Relaxed structures: H

Hydrostatic pressure was applied to H. The atoms and the lattice relaxed at each pressure.

H (Pa-3), relaxed in HSE06+D3 (VASP) (doubtful: two programs disagree under rVV10):
{"group": "Pa-3", "cell": {"a": 4.395}, "sites": [["H", "8c", 0.0489, 0.0489, 0.0489]]}

H (Pa-3), relaxed in rVV10 (VASP) (doubtful: two programs disagree under rVV10):
{"group": "Pa-3", "cell": {"a": 4.212}, "sites": [["H", "8c", 0.0512, 0.0512, 0.0512]]}

H (Pa-3), relaxed in r2SCAN+D3(BJ) (our DFT code) (doubtful: two programs disagree under rVV10):
{"group": "Pa-3", "cell": {"a": 4.606}, "sites": [["H", "8c", 0.0465, 0.0465, 0.0465]]}

H (Pa-3), relaxed in PBEsol+D3 (GPAW) (doubtful: the pseudopotential, basis or grid may have caused an error):
{"group": "Pa-3", "cell": {"a": 4.042}, "sites": [["H", "8c", 0.0546, 0.0546, 0.0546]]}

H (Pa-3), relaxed in SCAN+rVV10 (VASP) (doubtful: the pseudopotential, basis or grid may have caused an error):
{"group": "Pa-3", "cell": {"a": 4.3}, "sites": [["H", "8c", 0.0499, 0.0499, 0.0499]]}

H (Pa-3), relaxed in vdW-DF (SIESTA):
{"group": "Pa-3", "cell": {"a": 4.569}, "sites": [["H", "8c", 0.0486, 0.0486, 0.0486]]}

H (Pa-3), at 1 GPa, relaxed in HSE06+D3 (VASP) (doubtful: two programs disagree under rVV10):
{"group": "Pa-3", "cell": {"a": 4.072}, "sites": [["H", "8c", 0.0527, 0.0527, 0.0527]]}

H (Pa-3), at 1 GPa, relaxed in rVV10 (VASP) (doubtful: two programs disagree under rVV10):
{"group": "Pa-3", "cell": {"a": 3.96}, "sites": [["H", "8c", 0.0544, 0.0544, 0.0544]]}

H (Pa-3), at 1 GPa, relaxed in r2SCAN+D3(BJ) (our DFT code) (doubtful: two programs disagree under rVV10):
{"group": "Pa-3", "cell": {"a": 4.073}, "sites": [["H", "8c", 0.0526, 0.0526, 0.0526]]}

H (Pa-3), at 1 GPa, relaxed in PBEsol+D3 (GPAW) (doubtful: the pseudopotential, basis or grid may have caused an error):
{"group": "Pa-3", "cell": {"a": 3.84}, "sites": [["H", "8c", 0.0574, 0.0574, 0.0574]]}

H (Pa-3), at 1 GPa, relaxed in SCAN+rVV10 (VASP) (doubtful: the pseudopotential, basis or grid may have caused an error):
{"group": "Pa-3", "cell": {"a": 3.985}, "sites": [["H", "8c", 0.0538, 0.0538, 0.0538]]}

H (Pa-3), at 1 GPa, relaxed in vdW-DF (SIESTA):
{"group": "Pa-3", "cell": {"a": 4.251}, "sites": [["H", "8c", 0.0519, 0.0519, 0.0519]]}

H (Pa-3), at 2 GPa, relaxed in HSE06+D3 (VASP) (doubtful: two programs disagree under rVV10):
{"group": "Pa-3", "cell": {"a": 3.903}, "sites": [["H", "8c", 0.055, 0.055, 0.055]]}

H (Pa-3), at 2 GPa, relaxed in rVV10 (VASP) (doubtful: two programs disagree under rVV10):
{"group": "Pa-3", "cell": {"a": 3.829}, "sites": [["H", "8c", 0.0561, 0.0561, 0.0561]]}

H (Pa-3), at 2 GPa, relaxed in r2SCAN+D3(BJ) (our DFT code) (doubtful: two programs disagree under rVV10):
{"group": "Pa-3", "cell": {"a": 3.898}, "sites": [["H", "8c", 0.0549, 0.0549, 0.0549]]}

H (Pa-3), at 2 GPa, relaxed in PBEsol+D3 (GPAW) (doubtful: the pseudopotential, basis or grid may have caused an error):
{"group": "Pa-3", "cell": {"a": 3.719}, "sites": [["H", "8c", 0.0593, 0.0593, 0.0593]]}

H (Pa-3), at 2 GPa, relaxed in SCAN+rVV10 (VASP) (doubtful: the pseudopotential, basis or grid may have caused an error):
{"group": "Pa-3", "cell": {"a": 3.839}, "sites": [["H", "8c", 0.0558, 0.0558, 0.0558]]}

H (Pa-3), at 2 GPa, relaxed in vdW-DF (SIESTA):
{"group": "Pa-3", "cell": {"a": 4.09}, "sites": [["H", "8c", 0.0538, 0.0538, 0.0538]]}

H (Pa-3), at 3 GPa, relaxed in HSE06+D3 (VASP) (doubtful: two programs disagree under rVV10):
{"group": "Pa-3", "cell": {"a": 3.788}, "sites": [["H", "8c", 0.0566, 0.0566, 0.0566]]}

H (Pa-3), at 3 GPa, relaxed in rVV10 (VASP) (doubtful: two programs disagree under rVV10):
{"group": "Pa-3", "cell": {"a": 3.739}, "sites": [["H", "8c", 0.0575, 0.0575, 0.0575]]}

H (Pa-3), at 3 GPa, relaxed in r2SCAN+D3(BJ) (our DFT code) (doubtful: two programs disagree under rVV10):
{"group": "Pa-3", "cell": {"a": 3.786}, "sites": [["H", "8c", 0.0565, 0.0565, 0.0565]]}

H (Pa-3), at 3 GPa, relaxed in PBEsol+D3 (GPAW) (doubtful: the pseudopotential, basis or grid may have caused an error):
{"group": "Pa-3", "cell": {"a": 3.631}, "sites": [["H", "8c", 0.0607, 0.0607, 0.0607]]}

H (Pa-3), at 3 GPa, relaxed in SCAN+rVV10 (VASP) (doubtful: the pseudopotential, basis or grid may have caused an error):
{"group": "Pa-3", "cell": {"a": 3.74}, "sites": [["H", "8c", 0.0572, 0.0572, 0.0572]]}

H (Pa-3), at 3 GPa, relaxed in vdW-DF (SIESTA):
{"group": "Pa-3", "cell": {"a": 3.974}, "sites": [["H", "8c", 0.0552, 0.0552, 0.0552]]}

H (Pa-3), at 4 GPa, relaxed in HSE06+D3 (VASP) (doubtful: two programs disagree under rVV10):
{"group": "Pa-3", "cell": {"a": 3.702}, "sites": [["H", "8c", 0.0579, 0.0579, 0.0579]]}

H (Pa-3), at 4 GPa, relaxed in rVV10 (VASP) (doubtful: two programs disagree under rVV10):
{"group": "Pa-3", "cell": {"a": 3.668}, "sites": [["H", "8c", 0.0585, 0.0585, 0.0585]]}

H (Pa-3), at 4 GPa, relaxed in r2SCAN+D3(BJ) (our DFT code) (doubtful: two programs disagree under rVV10):
{"group": "Pa-3", "cell": {"a": 3.702}, "sites": [["H", "8c", 0.0577, 0.0577, 0.0577]]}

H (Pa-3), at 4 GPa, relaxed in PBEsol+D3 (GPAW) (doubtful: the pseudopotential, basis or grid may have caused an error):
{"group": "Pa-3", "cell": {"a": 3.561}, "sites": [["H", "8c", 0.0619, 0.0619, 0.0619]]}

H (Pa-3), at 4 GPa, relaxed in SCAN+rVV10 (VASP) (doubtful: the pseudopotential, basis or grid may have caused an error):
{"group": "Pa-3", "cell": {"a": 3.664}, "sites": [["H", "8c", 0.0584, 0.0584, 0.0584]]}

H (Pa-3), at 4 GPa, relaxed in vdW-DF (SIESTA):
{"group": "Pa-3", "cell": {"a": 3.883}, "sites": [["H", "8c", 0.0564, 0.0564, 0.0564]]}
